Crystal record: KInF2Cl2 (P4/mmm)

KInF2Cl2 was built from CsInF2Cl2 (P4/mmm; itself a constructed crystal) by replacing Cs by K.

Method
VASP relaxed the cell in HSE06, with PBE PAW potentials (F, Cl, K_sv, In_d), a 520 eV cutoff, Gaussian smearing of 0.02 eV, 25% exact exchange screened at 0.2 1/Å, and energies, forces and stresses corrected to twice the k-points along each axis by r2SCAN's change. A copy was also relaxed with r2SCAN (VASP) and the machine-learned potential PET-MAD-S 1.6.

Computing times, on virtual CPUs of a shared Intel Xeon server
Method | k-points | One run
HSE06 (VASP) | 4×4×2 | 9.5 min on 2 CPUs
r2SCAN (VASP) | 6×6×3 | 2.7 min on 1 CPU
mBJ (VASP) | 6×6×3 | 3.1 min on 1 CPU
TM (VASP) | 6×6×3 | 2.3 min on 2 CPUs
RS-DDH (VASP) | 3×3×2 | 2.8 min on 1 CPU
HSE06+BSE (VASP) | 6×6×3 | 7.9 min on 16 CPUs
PET-MAD-S 1.6 | n/a | under 1 s on 1 CPU
One run is the wall time to compute the 6-atom cell from scratch, at fixed geometry with those k-points, plus any analysis of its bands, orbitals and charges, which differs between methods. One run of RS-DDH (VASP) leaves out the run for its permittivity. Semilocal runs correct the energies, forces and stresses of HSE06 (VASP) for a coarse k-mesh, and a single run's time leaves them out. The time of a method with +BSE in its name includes its semilocal bands and screening, but not the run whose gap it borrows.

A machine-learned potential finds that this structure, once disturbed, distorts and gains at least 5 meV per atom. Optical values are for the mean permittivity over polarisations, from direct transitions, broadened by 0.1 eV or more, and lack excitons, local fields and phonons. They have a k-mesh of their own (16×16×8), which can leave them a few per cent off. For HSE06 they come from its own bands, often on a coarser mesh. The onset of absorption is not the band gap. In tests on known crystals, it was typically 23% too low in PBEsol and 8% too low in r2SCAN, but 9% too high with the hybrid HSE06. In tests on transparent crystals, the index at 589 nm was typically 11% too high in PBEsol and 6% too high in r2SCAN, and 3 or 4% off with the hybrid HSE06. The HSE06 k-mesh is coarse, which can put its gap about 0.05 eV off.

Structure
Tetragonal, P4/mmm (No. 123), with a = 4.192 Å, c = 8.195 Å
F 2e (0, 1/2, 1/2)
Cl 2h (1/2, 1/2, 0.199)
In 1d (1/2, 1/2, 1/2)
K 1a (0, 0, 0)

Stability
At 0 K, PBEsol in the program VASP finds no imaginary vibration at the zone centre, though PET-MAD-S 1.6 finds it unstable, with imaginary vibration in a supercell of 24 atoms (down to 76i cm⁻¹).

Properties
Property | Method and value
Band gap (eV) | HSE06 gives 4.77, r2SCAN gives 3.98
Formation energy (eV/atom) | HSE06 gives −2.168, r2SCAN gives −2.318, PET-MAD-S 1.6 gives −2.341
Volume per atom (Å³) | HSE06 gives 24.01, r2SCAN gives 23.75, PET-MAD-S 1.6 gives 23.57
Onset of strong absorption (10 per μm), in eV | HSE06 gives 6.22, r2SCAN gives 5.42
Reflectance at 589 nm (%) | HSE06 gives 4.7, r2SCAN gives 5.5

In HSE06 the gap is indirect; the valence edge is mainly Cl p; the conduction edge is mainly In s. The hybrid RS-DDH in the program VASP disagrees on the band gap, giving 6.60 eV. Excitons were added by the Bethe-Salpeter equation (HSE06+BSE, in VASP), on PBEsol bands moved rigidly to the gap of HSE06. In tests, such excitons' binding energies lay up to 35% above those of published calculations. The ions are held still. In a polar crystal their screening weakens the real binding, at times severalfold if it is well under 1 eV. The equation's k-mesh and limited bands can put its refractive index 5% off, or 10% near the absorption edge. HSE06's gap is often 1 to 3 eV too narrow in a wide-gap crystal, and about 1 eV in a thin film, which puts the excitons too low by as much, and an index up to 15% too high. In HSE06+BSE, the lowest direct exciton's binding energy is 0.97 eV and the mean refractive index at 589 nm is 1.74. The binding energy counts from the smallest direct gap, and that exciton is dark or weak.